Relaxed structures from a DFT study of BF3 adsorbed on α-cristobalite SiO2(101) with 4.9 Si-CH3 per nm²

They can include metastable forms and reference structures, such as a clean host or a free molecule. Learned potentials proposed many of the starting structures, and made any amorphous part.

A slab (BC8F3H32O56Si32), relaxed in r2SCAN+rVV10 with the first 40 atoms held:
132
Lattice="12.8567 0 0 -2.0524 12.6918 0 0 0 26" pbc="T T F"
H 7.08 2.814 5
H 3.353 5.987 5
H -0.375 9.16 5
H 8.755 12.333 5
H 1.73 0.184 5.474
H 10.859 3.357 5.474
H 7.132 6.53 5.474
H 3.405 9.703 5.474
O 5.86 1.102 6.332
O 2.133 4.275 6.332
O 11.262 7.448 6.332
O 7.535 10.621 6.332
Si 6.589 2.542 6.355
Si 2.862 5.715 6.355
Si -0.866 8.888 6.355
Si 8.264 12.061 6.355
Si 2.254 0.294 6.843
O 9.267 0.518 6.773
Si 11.383 3.467 6.843
O 5.539 3.691 6.773
Si 7.656 6.64 6.843
O 1.812 6.864 6.773
Si 3.929 9.813 6.843
O 10.941 10.037 6.773
O 0 2.816 6.898
O 9.129 5.989 6.898
O 5.402 9.162 6.898
O 1.675 12.335 6.898
Si 5.232 0.017 7.345
O 2.383 1.84 7.29
Si 1.505 3.19 7.345
O 11.512 5.013 7.29
Si 10.634 6.363 7.345
O 7.785 8.186 7.29
Si 6.907 9.536 7.345
O 4.058 11.358 7.29
O 7.806 2.577 7.414
O 4.078 5.75 7.414
O 0.351 8.923 7.414
O 9.48 12.096 7.414
Si 5.374 4.894 7.836
Si 1.648 8.066 7.841
Si 10.777 11.238 7.838
Si 9.103 1.717 7.854
O 10.408 2.67 7.865
O 6.68 5.845 7.865
O 2.954 9.018 7.865
O -0.774 12.19 7.865
O 5.271 0.637 8.838
O 1.556 3.811 8.841
O 10.672 7.004 8.833
O 6.979 10.134 8.841
O 5.146 4.289 9.309
O 1.432 7.48 9.326
O 10.555 10.628 9.311
O 8.91 1.142 9.358
Si 4.748 0.406 10.345
O 0.241 2.132 10.346
Si 1.011 3.551 10.338
O 9.38 5.314 10.332
Si 10.136 6.739 10.332
Si 6.434 9.938 10.342
O 5.609 8.558 10.447
O 1.951 11.669 10.419
O 5.466 11.187 10.665
Si 9.538 1.33 10.838
O 3.728 1.584 10.756
O 7.26 3.793 10.8
Si 5.803 4.488 10.766
O -0.013 4.727 10.755
O 3.543 6.96 10.824
Si 2.08 7.641 10.795
O 9.106 7.9 10.781
O -0.166 10.129 10.789
Si -1.634 10.8 10.769
O 10.995 0.645 10.924
O 5.982 6.053 11.138
O 2.242 9.194 11.229
O -1.483 12.357 11.171
O 9.669 2.885 11.25
Si 8.736 4.215 11.336
O 5.977 0.471 11.398
Si 12.524 1.003 11.358
O 2.207 3.57 11.433
O 11.351 6.76 11.402
Si 5.027 7.351 11.36
O 7.642 9.96 11.42
Si 1.305 10.518 11.36
O 4.823 3.786 11.836
Si -0.189 5.917 11.847
O 1.107 6.896 11.846
O 10.267 10.062 11.837
Si 5.218 12.285 11.83
O 8.561 0.604 11.932
Si 3.557 2.768 11.858
Si 8.956 9.105 11.864
C 8.584 4.887 13.044
H 7.955 5.778 12.995
C -0.247 1.556 13.109
C 1.169 11.051 13.122
C 4.954 7.776 13.155
H 0.326 11.738 13.23
H 12.004 2.448 13.257
H 4.17 10.656 13.266
H 0.775 1.795 13.4
H 4.072 8.382 13.367
C 4.927 11.425 13.43
H 9.538 5.17 13.489
H 5.828 8.33 13.496
H 2.063 11.556 13.487
C 3.476 2.115 13.578
C -0.378 5.279 13.564
C 8.789 8.517 13.6
H 2.795 1.273 13.687
H 8.096 4.17 13.705
H 11.638 4.591 13.659
H 4.878 6.859 13.745
H 12.233 0.781 13.78
H 7.939 7.855 13.752
H 0.977 10.187 13.763
H 5.835 10.928 13.773
H 4.475 1.777 13.868
H 0.527 4.749 13.867
H 9.692 7.979 13.897
F 9.79 2.277 14.116
H 4.577 12.086 14.221
H 3.174 2.896 14.28
H -0.534 6.105 14.262
H 8.676 9.375 14.267
B 8.929 1.319 14.372
F 7.651 1.617 14.485
F 9.368 0.126 14.705

A slab (BC8F3H32O56Si32), relaxed in r2SCAN+rVV10 with the first 40 atoms held:
132
Lattice="12.8567 0 0 -2.0524 12.6918 0 0 0 26" pbc="T T F"
H 7.08 2.814 5
H 3.353 5.987 5
H -0.375 9.16 5
H 8.755 12.333 5
H 1.73 0.184 5.474
H 10.859 3.357 5.474
H 7.132 6.53 5.474
H 3.405 9.703 5.474
O 5.86 1.102 6.332
O 2.133 4.275 6.332
O 11.262 7.448 6.332
O 7.535 10.621 6.332
Si 6.589 2.542 6.355
Si 2.862 5.715 6.355
Si -0.866 8.888 6.355
Si 8.264 12.061 6.355
Si 2.254 0.294 6.843
O 9.267 0.518 6.773
Si 11.383 3.467 6.843
O 5.539 3.691 6.773
Si 7.656 6.64 6.843
O 1.812 6.864 6.773
Si 3.929 9.813 6.843
O 10.941 10.037 6.773
O 0 2.816 6.898
O 9.129 5.989 6.898
O 5.402 9.162 6.898
O 1.675 12.335 6.898
Si 5.232 0.017 7.345
O 2.383 1.84 7.29
Si 1.505 3.19 7.345
O 11.512 5.013 7.29
Si 10.634 6.363 7.345
O 7.785 8.186 7.29
Si 6.907 9.536 7.345
O 4.058 11.358 7.29
O 7.806 2.577 7.414
O 4.078 5.75 7.414
O 0.351 8.923 7.414
O 9.48 12.096 7.414
Si 9.102 1.72 7.836
Si 5.375 4.894 7.841
Si 1.648 8.065 7.838
O 10.407 2.672 7.865
O 6.681 5.846 7.865
O 2.953 9.017 7.865
Si 10.777 11.236 7.854
O -0.774 12.189 7.865
O 5.283 0.637 8.841
O 1.542 3.83 8.833
O 10.706 6.962 8.841
O 6.946 10.158 8.838
O 8.873 1.115 9.308
O 5.16 4.307 9.326
O 1.426 7.455 9.311
O 10.585 10.661 9.357
Si 4.738 0.378 10.339
O 0.253 2.139 10.332
Si 1.007 3.565 10.332
Si 10.161 6.763 10.342
Si 6.421 9.923 10.343
O 1.915 11.651 10.347
O 9.338 5.381 10.442
O 5.676 8.495 10.413
O 9.192 8.011 10.666
O 10.988 0.619 10.797
Si 9.531 1.313 10.765
O 3.715 1.554 10.754
O 7.271 3.786 10.825
Si 5.808 4.468 10.795
O -0.024 4.725 10.781
O 3.561 6.954 10.79
Si 2.093 7.626 10.769
Si -1.644 10.847 10.838
O 5.401 11.101 10.755
O -0.188 10.161 10.924
O 9.709 2.878 11.138
O 5.97 6.021 11.228
O 2.244 9.183 11.171
Si 12.464 1.04 11.335
O -1.512 12.402 11.252
O 5.935 0.397 11.433
O 2.222 3.588 11.402
Si 8.756 4.177 11.358
O 11.369 6.785 11.42
Si 5.033 7.345 11.358
O 7.649 9.986 11.398
Si 1.341 10.52 11.359
O 8.552 0.609 11.836
Si 3.539 2.745 11.847
O 4.835 3.724 11.846
O 1.136 6.888 11.836
Si 8.944 9.111 11.83
Si -0.174 5.931 11.863
O 10.235 10.121 11.931
Si 5.232 12.286 11.857
C 12.31 1.713 13.043
H 11.687 2.607 12.992
C 4.9 7.882 13.119
C 1.424 11.072 13.11
C 8.686 4.607 13.152
H 4.054 8.564 13.228
H 7.899 7.484 13.271
H 0.811 11.958 13.261
H 7.801 5.209 13.366
C 8.655 8.255 13.432
H 2.445 11.319 13.4
H 0.406 1.989 13.493
H 9.558 5.168 13.489
H 5.793 8.394 13.479
C 3.349 2.106 13.563
C -0.34 5.344 13.6
C 5.15 11.633 13.578
H 11.813 0.998 13.7
H 2.509 1.417 13.657
H 8.617 3.692 13.746
H 4.465 10.794 13.688
H 11.668 4.68 13.753
H 4.717 7.019 13.764
H 9.564 7.761 13.778
H 1.056 10.291 13.78
H 4.254 1.576 13.867
H 0.564 4.808 13.897
H 6.147 11.289 13.865
F -1.394 11.797 14.13
H 8.303 8.918 14.221
H 3.192 2.931 14.261
H -0.455 6.202 14.267
H 4.854 12.415 14.279
B 10.6 10.841 14.391
F 9.322 11.14 14.496
F 11.037 9.648 14.726

A slab (BC8F3H32O56Si32), relaxed in r2SCAN+rVV10 with the first 40 atoms held:
132
Lattice="12.8567 0 0 -2.0524 12.6918 0 0 0 26" pbc="T T F"
H 7.08 2.814 5
H 3.353 5.987 5
H -0.375 9.16 5
H 8.755 12.333 5
H 1.73 0.184 5.474
H 10.859 3.357 5.474
H 7.132 6.53 5.474
H 3.405 9.703 5.474
O 5.86 1.102 6.332
O 2.133 4.275 6.332
O 11.262 7.448 6.332
O 7.535 10.621 6.332
Si 6.589 2.542 6.355
Si 2.862 5.715 6.355
Si -0.866 8.888 6.355
Si 8.264 12.061 6.355
Si 2.254 0.294 6.843
O 9.267 0.518 6.773
Si 11.383 3.467 6.843
O 5.539 3.691 6.773
Si 7.656 6.64 6.843
O 1.812 6.864 6.773
Si 3.929 9.813 6.843
O 10.941 10.037 6.773
O 0 2.816 6.898
O 9.129 5.989 6.898
O 5.402 9.162 6.898
O 1.675 12.335 6.898
Si 5.232 0.017 7.345
O 2.383 1.84 7.29
Si 1.505 3.19 7.345
O 11.512 5.013 7.29
Si 10.634 6.363 7.345
O 7.785 8.186 7.29
Si 6.907 9.536 7.345
O 4.058 11.358 7.29
O 7.806 2.577 7.414
O 4.078 5.75 7.414
O 0.351 8.923 7.414
O 9.48 12.096 7.414
Si 9.104 1.719 7.844
Si 5.375 4.893 7.841
Si 1.648 8.066 7.841
Si 10.777 11.239 7.84
O 10.408 2.674 7.865
O 6.68 5.846 7.865
O 2.954 9.018 7.865
O -0.774 12.191 7.865
O 5.271 0.632 8.841
O 1.551 3.814 8.838
O 10.669 6.976 8.843
O 6.953 10.15 8.842
O 8.907 1.123 9.329
O 5.163 4.292 9.32
O 1.434 7.469 9.322
O 10.56 10.639 9.319
Si 4.729 0.362 10.336
O 0.249 2.111 10.331
Si 1.006 3.537 10.33
Si 10.134 6.712 10.342
Si 6.413 9.878 10.336
O 9.379 5.286 10.374
O 5.656 8.454 10.362
O 1.925 11.627 10.362
O 5.373 11.046 10.745
Si 9.542 1.277 10.806
O 3.698 1.528 10.76
O 7.27 3.761 10.831
Si 5.808 4.444 10.791
O -0.025 4.701 10.761
O 3.544 6.938 10.827
Si 2.081 7.62 10.793
O 9.107 7.882 10.767
O -0.187 10.105 10.819
Si -1.647 10.794 10.787
O 11.005 0.601 10.871
O 9.685 2.828 11.243
O 5.963 5.997 11.222
O 2.233 9.172 11.229
O -1.482 12.348 11.21
Si 12.511 0.992 11.346
Si 5.035 7.325 11.347
Si 1.3 10.499 11.346
O 5.941 0.394 11.41
O 2.212 3.56 11.413
Si 8.756 4.158 11.36
O 11.35 6.743 11.412
O 7.615 9.914 11.42
O 8.558 0.516 11.839
O 4.831 3.699 11.836
O 1.109 6.869 11.84
O 10.237 10.055 11.839
Si 5.207 12.237 11.833
Si 3.536 2.723 11.851
Si -0.19 5.896 11.851
Si 8.942 9.077 11.858
C 12.529 1.603 13.09
C 8.673 4.734 13.11
C 4.959 7.893 13.101
C 1.208 11.075 13.097
H 7.846 5.438 13.223
H 4.151 8.617 13.219
H 0.357 11.75 13.213
H 11.618 2.167 13.298
H 0.521 2.26 13.281
H 9.585 5.237 13.431
H 5.884 8.366 13.432
H 2.102 11.613 13.416
C 5.023 11.574 13.544
C 3.374 2.083 13.57
C -0.365 5.259 13.569
C 8.781 8.44 13.577
H 4.163 10.91 13.63
H 2.58 1.344 13.667
H 11.702 4.512 13.655
H 7.986 7.701 13.677
H 12.579 0.767 13.79
H 8.493 3.89 13.779
H 4.752 7.048 13.762
H 1.058 10.228 13.77
H 5.903 10.989 13.82
H 4.312 1.612 13.873
H 0.571 4.797 13.889
H 9.717 7.967 13.881
F 8.377 12.036 14.049
H 3.17 2.899 14.267
H -0.588 6.074 14.26
H 8.58 9.261 14.269
H 4.888 12.379 14.272
F 9.499 1.351 14.606
B 9.715 0.083 14.865
F 7.196 12.249 15.975

A slab (C8H32O56Si32), relaxed in r2SCAN+rVV10 with the first 40 atoms held:
128
Lattice="12.8567 0 0 -2.0524 12.6918 0 0 0 26" pbc="T T F"
H 7.08 2.814 5
H 3.353 5.987 5
H -0.375 9.16 5
H 8.755 12.333 5
H 1.73 0.184 5.474
H 10.859 3.357 5.474
H 7.132 6.53 5.474
H 3.405 9.703 5.474
O 5.86 1.102 6.332
O 2.133 4.275 6.332
O 11.262 7.448 6.332
O 7.535 10.621 6.332
Si 6.589 2.542 6.355
Si 2.862 5.715 6.355
Si -0.866 8.888 6.355
Si 8.264 12.061 6.355
Si 2.254 0.294 6.843
O 9.267 0.518 6.773
Si 11.383 3.467 6.843
O 5.539 3.691 6.773
Si 7.656 6.64 6.843
O 1.812 6.864 6.773
Si 3.929 9.813 6.843
O 10.941 10.037 6.773
O 0 2.816 6.898
O 9.129 5.989 6.898
O 5.402 9.162 6.898
O 1.675 12.335 6.898
Si 5.232 0.017 7.345
O 2.383 1.84 7.29
Si 1.505 3.19 7.345
O 11.512 5.013 7.29
Si 10.634 6.363 7.345
O 7.785 8.186 7.29
Si 6.907 9.536 7.345
O 4.058 11.358 7.29
O 7.806 2.577 7.414
O 4.078 5.75 7.414
O 0.351 8.923 7.414
O 9.48 12.096 7.414
Si 9.103 1.72 7.841
Si 5.375 4.893 7.841
Si 1.648 8.066 7.841
Si 10.778 11.239 7.841
O 10.408 2.672 7.865
O 6.68 5.846 7.865
O 2.954 9.018 7.865
O -0.774 12.191 7.865
O 5.276 0.633 8.841
O 1.549 3.806 8.841
O 10.677 6.979 8.841
O 6.951 10.15 8.842
O 8.892 1.121 9.322
O 5.164 4.293 9.321
O 1.436 7.468 9.322
O 10.566 10.64 9.321
Si 4.743 0.363 10.34
Si 1.015 3.537 10.34
Si 10.145 6.711 10.34
Si 6.418 9.883 10.341
O 0.259 2.112 10.365
O 9.389 5.286 10.366
O 5.663 8.458 10.37
O 1.937 11.628 10.363
O 11.005 0.591 10.825
Si 9.543 1.274 10.79
O 3.71 1.528 10.767
O 7.278 3.764 10.823
Si 5.816 4.446 10.789
O -0.016 4.704 10.763
O 3.55 6.937 10.821
Si 2.088 7.62 10.791
O 9.114 7.878 10.764
O -0.176 10.11 10.822
Si -1.639 10.793 10.79
O 5.387 11.051 10.763
O 9.699 2.827 11.221
O 5.97 5.998 11.221
O 2.242 9.171 11.225
O -1.483 12.346 11.22
Si 12.495 0.981 11.347
Si 8.767 4.154 11.347
Si 5.039 7.325 11.348
Si 1.313 10.5 11.346
O 5.954 0.395 11.415
O 2.227 3.568 11.413
O 11.357 6.742 11.413
O 7.63 9.916 11.414
O 8.571 0.53 11.841
O 4.845 3.699 11.839
O 1.118 6.872 11.841
O 10.247 10.048 11.841
Si 3.547 2.725 11.854
Si -0.18 5.898 11.853
Si 8.95 9.073 11.854
Si 5.223 12.245 11.853
C 12.418 1.548 13.102
C 8.688 4.721 13.102
C 4.955 7.886 13.104
C 1.231 11.073 13.098
H 11.573 2.227 13.232
H 7.848 5.407 13.228
H 4.133 8.593 13.225
H 0.413 11.788 13.211
H 0.463 2.075 13.414
H 9.593 5.24 13.418
H 5.87 8.377 13.436
H 2.149 11.563 13.425
C 3.379 2.092 13.575
C -0.352 5.258 13.57
C 8.781 8.434 13.572
C 5.057 11.602 13.57
H 2.569 1.37 13.676
H 11.707 4.521 13.66
H 7.987 7.693 13.663
H 4.256 10.869 13.664
H 12.27 0.696 13.77
H 8.53 3.87 13.769
H 4.765 7.035 13.763
H 1.036 10.231 13.765
H 4.306 1.6 13.877
H 0.581 4.782 13.879
H 9.716 7.963 13.882
H 5.989 11.12 13.872
H 3.194 2.914 14.27
H -0.559 6.073 14.268
H 8.57 9.249 14.268
H 4.859 12.417 14.271
